Relaxed structures: amorphous Si38Te57Se5

A learned potential made each cell by melting and quenching, and DFT then relaxed it at 0 K.

A cell of the glass, with its volume free (5 Se, 38 Si and 57 Te atoms), relaxed in r2SCAN+rVV10:
100
Lattice="15.1026 0 0 0 15.1026 0 0 0 15.1026" pbc="T T T"
Te 11.251 10.656 0.028
Te 5.868 2.752 0.172
Si 9.905 2.223 0.919
Te 1.733 3.532 0.98
Te 8.627 0.061 1.234
Si 2.983 1.368 1.361
Te 4.596 6.47 1.431
Te 0.052 10.606 1.67
Si 12.089 2.121 1.784
Te 9.586 7.374 1.767
Te 1.368 14.632 1.941
Te 8.627 3.87 2.349
Te 12.402 14.756 2.397
Si 3.399 4.593 2.575
Te 8.268 11.237 2.628
Te 13.95 6.965 2.782
Te 4.869 2.44 2.909
Si 3.079 7.791 2.988
Si 0.788 8.55 3.008
Te 4.177 10.09 3.048
Si 8.835 8.96 3.556
Si 12.496 2.817 3.989
Te 12.237 10.792 4.094
Si 11.281 0.875 4.349
Te 8.891 1.829 4.313
Te 14.87 3.272 4.662
Te 11.346 4.908 4.699
Te 2.72 5.877 4.686
Te 6.231 13.829 4.729
Te 2.11 12.673 4.814
Si 13.78 5.557 4.888
Te 7.007 7.723 4.865
Si 7.28 11.562 4.936
Si 5.694 9.856 5.045
Si 10.326 9.613 5.25
Te 0.981 9.297 5.439
Te 2.976 0.428 5.631
Si 13.991 10.713 5.91
Te 10.258 14.271 5.882
Te 14.238 14.96 6.245
Se 10.645 7.645 6.382
Si 0.124 12.661 6.463
Te 4.228 3.022 6.837
Te 8.91 11.049 6.808
Si 4.737 14.118 6.761
Si 3.426 12.209 7.004
Te 14.416 6.305 7.209
Te 4.62 9.991 7.331
Se 12.117 2.324 7.759
Si 12.436 7.778 7.799
Si 10.715 0.532 7.969
Te 12.97 10.237 8.181
Te 1.523 2.428 8.384
Si 13.45 0.602 8.546
Te 1.549 12.597 8.625
Te 7.696 3.09 8.71
Si 5.359 2.119 8.922
Te 3.274 6.283 8.884
Si 5.377 14.833 8.892
Te 7.697 13.904 9.219
Si 8.898 0.98 9.299
Se 11.904 14.214 9.38
Te 11.761 6.296 9.718
Te 7.955 8.229 9.917
Si 2.365 4.189 9.994
Te 14.884 1.325 10.411
Te 4.069 13.501 10.467
Te 0.467 8.93 10.754
Si 10.177 7.784 11.016
Te 4.284 2.964 11.097
Si 3.782 7.152 11.218
Te 4.477 9.571 11.232
Te 11.032 10.132 11.228
Si 9.6 1.077 11.537
Te 14.518 12.637 11.668
Te 0.657 4.805 11.777
Se 11.319 2.512 11.974
Si 6.577 8.39 12.032
Si 1.624 7.123 12.105
Te 5.69 6.044 12.458
Te 7.402 1.831 12.581
Te 9.833 13.909 12.64
Si 14.654 10.328 12.658
Te 2.385 0.652 13.123
Si 12.51 9.6 13.213
Si 10.325 7.098 13.273
Te 12.793 7.128 13.724
Se 9.26 5.14 13.866
Si 10.724 3.331 14.049
Te 7.291 9.772 14.037
Te 2.848 11.801 13.997
Si 7.927 14.881 13.978
Te 14.106 13.679 14.19
Si 1.008 10.141 14.478
Te 5.729 13.694 14.493
Te 1.591 7.692 14.556
Si 1.486 13.884 14.608
Si 4.371 0.76 14.692
Si 9.533 8.794 14.762
Te 13.044 3.627 15.084

A cell of the glass, with its volume free (5 Se, 38 Si and 57 Te atoms), relaxed in r2SCAN+rVV10:
100
Lattice="15.0383 0 0 0 15.0383 0 0 0 15.0383" pbc="T T T"
Si 10.25 3.642 0.229
Te 2.211 2.437 0.27
Te 6.689 1.284 0.374
Te 10.205 1.14 0.738
Si 3.991 4.225 0.706
Te 6.227 8.605 0.995
Si 12.766 1.216 1.102
Si 3.791 8.007 1.096
Te 9.807 9.149 1.087
Te 13.644 10.033 1.138
Te 14.12 4.971 1.18
Te 2.398 10.032 1.646
Si 5.808 3.096 1.675
Se 3.584 13.965 2.032
Te 14.195 14.244 2.098
Si 9.702 4.788 2.179
Te 7.42 12.393 2.211
Si 2.789 1.093 2.343
Te 3.194 5.946 2.419
Si 13.153 3.103 2.538
Te 10.867 6.999 2.483
Te 7.261 4.865 2.869
Si 5.4 13.419 3.339
Si 0.79 0.668 3.516
Te 7.057 8.461 3.62
Te 4.172 2.633 3.716
Te 11.176 3.799 3.986
Si 7 10.946 4.259
Te 14.756 2.731 4.425
Te 10.812 0.026 4.522
Te 14.723 10.603 4.519
Te 6.386 0.296 4.64
Si 14.276 12.939 4.6
Te 10.904 11.041 4.722
Te 4.577 11.501 4.753
Te 14.041 6.87 4.933
Si 8.559 14.259 5.417
Si 12.118 13.131 5.489
Te 1.166 14.299 5.566
Si 8.718 11.918 5.654
Te 3.017 7.63 5.772
Te 8.086 2.826 6.202
Te 9.836 7.348 6.306
Te 6.344 6.121 6.546
Si 0.752 7.133 6.761
Si 12.317 7.081 6.821
Te 3.776 2.855 7.235
Si 8.38 0.565 7.36
Se 0.55 4.949 7.522
Te 1.52 10.967 7.737
Si 4.494 7.291 7.812
Te 12.884 13.063 7.921
Te 4.879 13.578 7.923
Si 7.827 4.58 7.985
Te 12.733 9.262 7.995
Te 12.161 4.995 8.276
Si 9.782 5.839 8.34
Si 0.167 8.879 8.278
Te 8.745 11.876 8.251
Se 10.371 0.755 8.407
Si 2.376 4.32 8.723
Si 6.518 0.24 8.784
Te 5.363 9.462 8.756
Si 10.596 13.536 8.82
Si 5.3 2.191 9.11
Si 3.219 10.633 9.576
Te 3.601 6.157 9.865
Te 6.899 3.858 10.188
Si 4.29 12.654 10.188
Te 1.319 2.532 10.277
Te 0.578 14.194 10.466
Te 9.264 6.953 10.571
Te 0.297 8.093 10.664
Te 11.268 3.037 11.241
Te 7.005 0.001 11.317
Te 4.035 1.496 11.269
Te 10.753 13.86 11.311
Si 2.829 14.114 11.305
Si 2.124 9.66 11.428
Si 6.139 12.619 11.67
Te 7.853 10.724 11.769
Te 0.281 4.375 12.079
Si 10.31 5.258 12.133
Te 11.759 9.834 12.171
Se 4.03 8.799 12.393
Si 10.111 11.728 12.41
Si 13.231 3.11 12.861
Te 0.873 11.326 12.884
Se 11.921 6.41 13.306
Te 4.396 5.182 13.436
Te 8.481 4.512 13.702
Te 3.315 14.327 13.792
Te 13.932 0.901 13.869
Te 0.729 7.283 14.045
Si 3.247 7.348 13.973
Te 5.231 12.334 13.968
Si 12.35 4.505 14.506
Si 11.616 10.142 14.689
Si 0.705 9.703 14.816
Te 10.479 12.422 14.805

A cell of the glass, with its volume free (5 Se, 38 Si and 57 Te atoms), relaxed in r2SCAN+rVV10:
100
Lattice="15.0373 0 0 0 15.0373 0 0 0 15.0373" pbc="T T T"
Te 0.916 4.413 0.164
Te 4.14 6.409 0.209
Te 0.828 14.377 0.183
Si 7.635 1.21 0.269
Si 6.248 7.801 0.264
Te 3.408 2.048 0.757
Te 1.249 9.08 0.892
Si 9.408 4.158 1.028
Si 13.366 11.304 0.997
Te 11.983 9.251 1.078
Te 5.224 9.911 1.423
Si 8.132 7.095 1.529
Te 7.356 12.863 1.707
Te 12.345 13.45 1.889
Te 9.1 0.079 1.99
Te 5.89 1.688 1.979
Te 11.272 2.718 2.023
Si 3.31 8.072 1.956
Si 0.211 10.916 2.307
Si 1.142 13.115 2.364
Te 8.376 9.344 2.548
Te 3.658 13.26 2.49
Te 7.965 5.013 2.935
Si 12.225 8.787 3.539
Te 12.36 6.365 4.028
Te 3.367 7.278 4.261
Si 10.157 9.58 4.323
Te 0.222 6.8 4.352
Te 0.506 14.495 4.398
Te 14.213 10.155 4.494
Te 0.729 4.097 4.642
Te 9.985 12.093 4.565
Si 3.023 14.468 4.652
Te 3.657 1.922 4.962
Te 6.338 2.621 5.626
Te 3.725 10.607 5.647
Te 12.975 1.822 5.771
Te 6.166 13.841 5.859
Se 9.744 3.717 6.208
Te 6.822 8.232 6.184
Si 3.795 13.035 6.318
Si 9.162 9.142 6.4
Si 14.565 3.519 6.811
Si 9.291 11.448 6.936
Si 10.953 1.994 7.238
Si 5.664 10.21 7.247
Te 13.054 13.073 7.227
Te 9.426 15.018 7.238
Si 7.081 12.103 7.399
Te 3.684 5.235 7.514
Si 5.645 3.659 7.826
Te 10.514 7.591 7.803
Te 13.592 5.61 7.867
Si 9.627 5.208 7.973
Te 1.104 9.002 8.124
Si 10.695 12.944 8.136
Te 0.913 2.064 8.362
Te 2.631 13.352 8.578
Se 4.644 2.061 9.142
Si 2.855 3.53 9.204
Si 11.582 4.763 9.235
Si 1.195 11.306 9.191
Te 7.48 4.811 9.25
Si 14.04 12.209 9.388
Te 5.016 9.684 9.622
Te 6.747 13.413 9.553
Te 11.49 2.306 9.651
Te 12.533 10.339 10.145
Te 8.87 10.118 10.176
Si 10.601 11.982 10.305
Si 1.427 8.426 10.603
Si 6.657 11.226 10.76
Te 14.13 14.271 10.924
Te 3.496 7.072 11.214
Se 1.738 10.612 11.343
Si 2.899 4.627 11.383
Te 11.14 6.074 11.358
Te 14.196 3.59 11.478
Te 9.382 0.272 12.003
Te 1.969 1.365 12.243
Si 10.645 13.151 12.345
Te 14.789 7.811 12.406
Te 5.128 4.007 12.485
Si 13.394 5.727 12.467
Te 5.159 14.7 12.658
Si 1.263 3.741 12.793
Si 12.884 13.44 12.96
Si 6.39 10.947 13.126
Te 7.392 8.594 13.197
Si 4.146 1.849 13.402
Te 13.692 11.15 13.546
Si 7.505 14.688 13.56
Se 9.92 11.748 14
Te 4.026 10.756 14.05
Se 8.458 3.096 14.287
Si 7.781 12.495 14.296
Te 12.484 1.961 14.635
Te 9.961 6.354 14.946
Si 13.345 14.636 14.945
Te 13.357 5.623 14.99

A cell of the glass, with its volume free (5 Se, 38 Si and 57 Te atoms), relaxed in r2SCAN+rVV10:
100
Lattice="15.1321 0 0 0 15.1321 0 0 0 15.1321" pbc="T T T"
Si 1.308 4.452 0.246
Si 3.648 4.668 0.562
Te 9.55 0.594 0.973
Si 3.72 2.375 0.983
Te 5.165 10.841 1.03
Si 2.839 11.534 0.994
Te 1.213 2.137 1.241
Te 11.908 3.723 1.203
Te 14.984 6.14 1.419
Te 13.253 9.305 1.952
Te 2.268 13.794 2.092
Te 1.604 9.737 2.31
Te 14.724 13.32 2.354
Te 7.646 4.747 2.495
Te 10.586 8.655 2.481
Si 10.652 2.124 2.665
Te 3.738 5.823 2.805
Te 4.851 1.763 3.162
Te 11.045 12.807 3.346
Si 5.441 4.174 3.663
Te 7.634 10.874 3.75
Si 9.066 3.24 3.943
Si 10.126 10.567 4.035
Te 12.262 1.353 4.472
Te 7.426 14.546 4.46
Si 1.454 10.844 4.611
Te 10.261 5.268 4.873
Te 14.411 12.084 4.878
Te 3.294 12.538 5.217
Te 5.04 8.424 5.254
Si 9.686 13.676 5.304
Si 8.242 1.637 5.438
Te 12.976 7.93 5.563
Te 0.293 4.669 5.788
Si 10.36 0.667 6
Si 6.971 9.839 5.951
Te 0.552 0.517 6.064
Te 5.384 4.596 6.146
Te 1.295 8.87 6.199
Si 10.385 10.258 6.363
Te 8.772 8.429 6.936
Si 6.822 2.704 7.002
Si 13.845 6.133 7.076
Si 3.597 9.222 7.112
Se 9.872 12.345 7.176
Si 15.035 2.64 7.255
Se 4.206 15.096 7.329
Te 11.585 4.889 7.427
Si 3.98 11.472 7.403
Si 12.288 9.482 7.493
Te 6.436 11.428 7.853
Si 2.048 0.269 8.108
Si 12.793 2.721 8.099
Si 11.133 1.094 8.151
Te 13.955 11.083 8.23
Si 5.726 1.249 8.487
Te 8.24 3.954 8.679
Te 7.744 14.901 8.841
Te 2.259 6.141 9.084
Te 1.454 2.421 9.297
Si 3.528 8.356 9.273
Si 9.243 1.768 9.387
Te 14.62 6.901 9.395
Te 11.566 7.995 9.496
Si 3.162 11.969 9.565
Te 1.169 13.527 9.573
Te 12.107 14.343 9.567
Te 4.62 2.459 10.442
Se 2.284 9.973 10.391
Te 12.8 3.273 10.553
Te 7.539 7.028 10.639
Si 5.113 7.692 10.932
Te 9.136 10.992 10.869
Te 4.958 13.084 10.99
Si 11.343 9.839 11.308
Te 13.249 11.52 11.261
Si 11.93 0.981 11.376
Si 9.682 1.497 11.675
Te 3.586 5.899 11.922
Si 7.849 9.13 12.05
Te 5.428 9.571 12.566
Te 8.002 15.053 12.733
Te 6.331 2.285 12.771
Se 2.662 0.442 13.086
Se 9.824 3.299 13.082
Te 0.298 4.521 13.067
Si 3.659 13.484 13.163
Te 11.905 6.224 13.317
Si 11.29 8.674 13.42
Te 15.074 8.771 13.403
Te 12.944 0.767 13.645
Te 1.929 11.75 13.721
Te 12.535 12.095 14.039
Te 5.437 5.452 14.103
Si 14.287 6.499 14.122
Si 4.483 1.033 14.317
Te 8.939 8.842 14.308
Si 13.015 9.737 14.586
Si 10.993 2.087 14.659
Te 5.364 13.851 15.063

A cell of the glass, with its volume free (5 Se, 38 Si and 57 Te atoms), relaxed in r2SCAN+rVV10:
100
Lattice="15.3036 0 0 0 15.3036 0 0 0 15.3036" pbc="T T T"
Si 0.573 6.641 0.058
Te 5.828 9.84 0.089
Si 4.381 0.273 0.241
Te 1.813 8.775 0.532
Te 10.606 9.474 0.543
Te 9.271 5.371 0.853
Te 2.137 1.112 0.98
Se 7.201 13.348 1.316
Te 5.526 3.353 1.643
Te 0.989 4.812 1.758
Si 5.691 14.93 2.069
Te 7.197 1.513 2.85
Si 1.658 8.573 3.035
Si 2.243 0.246 3.358
Te 7.196 8.092 3.427
Te 13.28 2.446 3.7
Si 1.549 6.311 3.698
Se 15.072 9.698 3.704
Te 4.166 13.996 3.846
Se 0.282 14.437 3.787
Te 3.674 9.767 3.966
Te 11.114 7.744 4.481
Te 3.806 5.606 4.619
Si 5.058 7.806 4.779
Si 14.989 1.035 4.916
Te 1.957 2.157 5.028
Te 8.558 11.848 4.998
Te 9.963 0.858 5.23
Te 8.241 4.701 5.168
Te 14.842 6.027 5.193
Si 8.759 7.198 5.205
Si 14.676 8.499 5.619
Si 12.09 2.002 5.877
Te 5.711 11.769 6.155
Si 12.464 8.905 6.312
Te 6.608 0.15 6.515
Te 12.39 11.42 6.533
Te 2.751 12.382 6.639
Si 9.915 11.755 7.013
Te 13.761 0.523 7.058
Te 11.892 4.132 7.22
Te 5.559 7.846 7.258
Si 8.077 7.967 7.31
Si 9.37 4.223 7.372
Si 8.922 0.383 7.485
Te 0.791 9.284 7.552
Te 4.785 3.072 7.993
Se 12.38 7.687 8.27
Si 3.362 13.881 8.491
Te 0.884 4.042 8.564
Te 9.3 9.796 8.561
Te 10.123 13.775 8.645
Si 5.641 14.443 8.602
Si 8.705 2.398 8.722
Te 1.626 0.409 8.815
Te 6.397 12.027 8.796
Te 8.786 6.131 8.933
Si 14.532 7.992 9.042
Si 6.584 2.634 9.706
Si 3.11 3.83 9.716
Si 15.295 5.966 9.965
Te 14.159 12.966 10.197
Te 3.861 6.127 10.32
Te 6.474 0.251 10.71
Si 1.045 14.137 10.702
Te 10.232 2.532 10.789
Te 3.131 12.741 10.751
Te 13.076 5.078 10.871
Te 14.245 9.165 11.267
Te 6.464 8.407 11.415
Si 1.677 6.675 11.457
Te 1.69 9.193 11.557
Te 3.219 2.213 11.711
Si 6.697 4.081 11.651
Te 10.842 10.453 12.02
Te 9.987 6.615 12.35
Si 7.383 6.261 12.379
Si 8.561 3.059 12.642
Si 13.883 13.386 12.66
Te 11.509 14.278 12.684
Te 7.489 12.148 12.802
Te 0.507 14.97 13.03
Si 4.887 3.519 13.051
Si 13.567 4.868 13.342
Te 0.35 3.462 13.441
Si 7.354 9.704 13.406
Si 1.6 5.627 13.53
Si 9.585 8.935 13.617
Si 9.911 4.493 13.945
Te 7.996 1.162 14.216
Te 11.996 3.16 14.307
Si 11.584 11.265 14.317
Te 14.102 11.509 14.347
Te 3.925 5.428 14.449
Te 3.828 13.362 14.479
Si 5.676 2.077 14.742
Te 13.461 6.98 14.732
Te 6.964 6.377 14.918
Si 6.059 12.319 14.908
Se 10.747 13.308 14.906

A cell of the glass, with its volume free (5 Se, 38 Si and 57 Te atoms), relaxed in r2SCAN+rVV10:
100
Lattice="15.3059 0 0 0 15.3059 0 0 0 15.3059" pbc="T T T"
Te 3.11 11.497 0.001
Te 2.808 3.665 0.108
Si 1.149 13.084 0.134
Si 4.866 2.171 0.219
Te 1.893 0.178 0.3
Te 4.89 7.274 0.405
Se 12.972 7.825 0.582
Te 10.091 14.627 0.624
Si 5.017 13.044 0.688
Se 13.598 0.764 0.878
Si 12.903 12.229 0.928
Si 4.283 0.003 1.119
Te 8.894 6.497 1.179
Te 1.315 7.986 1.23
Si 9.375 12.343 1.458
Te 6.572 3.361 1.718
Si 6.49 5.907 1.749
Si 12.344 14.354 1.76
Te 15.194 11.724 1.874
Se 11.239 11.114 2.117
Te 15.232 3.987 2.2
Te 11.125 3.493 2.308
Te 7.312 0.074 2.432
Si 14.393 7.746 2.391
Si 13.359 2.342 2.531
Te 5.606 11.742 2.809
Si 7.794 12.967 3.111
Te 4.738 0.357 3.573
Si 14.174 5.767 3.613
Te 0.732 15.206 3.906
Si 5.84 6.368 3.973
Te 3.379 6.484 4.034
Te 13.643 9.414 4.16
Si 12.31 14.633 4.161
Te 11.78 5.331 4.271
Si 13.829 1.064 4.393
Te 7.102 8.462 4.633
Te 2.515 9.51 4.891
Te 10.113 0.157 5.05
Te 6.645 4.23 5.129
Te 8.774 13.075 5.467
Si 0.26 8.6 5.592
Te 13.143 12.921 5.799
Si 0.289 13.656 5.847
Te 0.051 6.105 5.856
Si 1.367 11.551 6.207
Te 13.557 2.558 6.365
Te 4.473 13.26 6.636
Si 7.011 8.085 7.138
Te 6.779 1.14 7.249
Te 2.592 1.557 7.433
Si 6.684 5.128 7.478
Te 14.921 10.176 7.644
Te 6.985 10.547 7.702
Si 0.818 15.049 7.695
Te 4.926 6.887 7.924
Si 4.599 0.095 7.961
Te 8.765 6.516 8.017
Si 2.674 12.156 8.02
Si 14.206 0.973 8.205
Te 11.142 10.865 8.745
Te 6.352 3.186 9.058
Te 12.401 14.766 9.105
Te 3.515 10.11 9.224
Si 8.724 11.059 9.416
Te 0.659 7.011 9.506
Te 8.379 13.561 9.504
Te 1.231 13.477 9.614
Si 1.128 9.438 9.706
Te 14.46 2.653 10.044
Te 10.049 2.646 10.346
Te 4.587 15.249 10.473
Si 12.273 1.483 10.599
Te 2.756 4.154 11.058
Si 6.496 13.727 11.179
Si 11.157 10.399 11.252
Te 8.746 9.653 11.48
Si 1.754 6.354 11.697
Te 12.668 8.466 11.762
Se 0.844 10.452 11.757
Te 5.407 11.686 12.218
Te 7.386 6.042 12.406
Te 3.564 7.987 12.38
Se 11.537 12.283 12.523
Si 10.614 2.97 12.806
Te 12.414 1.231 13.086
Te 5.525 2.195 13.094
Si 14.357 9.72 13.096
Si 3.981 4.152 13.247
Te 11.162 5.408 13.252
Te 7.6 14.683 13.255
Te 15.257 5.791 13.38
Si 5.08 6.23 13.446
Te 14.989 13.56 13.429
Si 13.296 11.742 13.908
Si 8.889 5.22 14.312
Si 6.604 12.593 14.275
Te 8.901 2.696 14.643
Si 14.926 7.992 14.65
Te 8.333 10.896 15.011
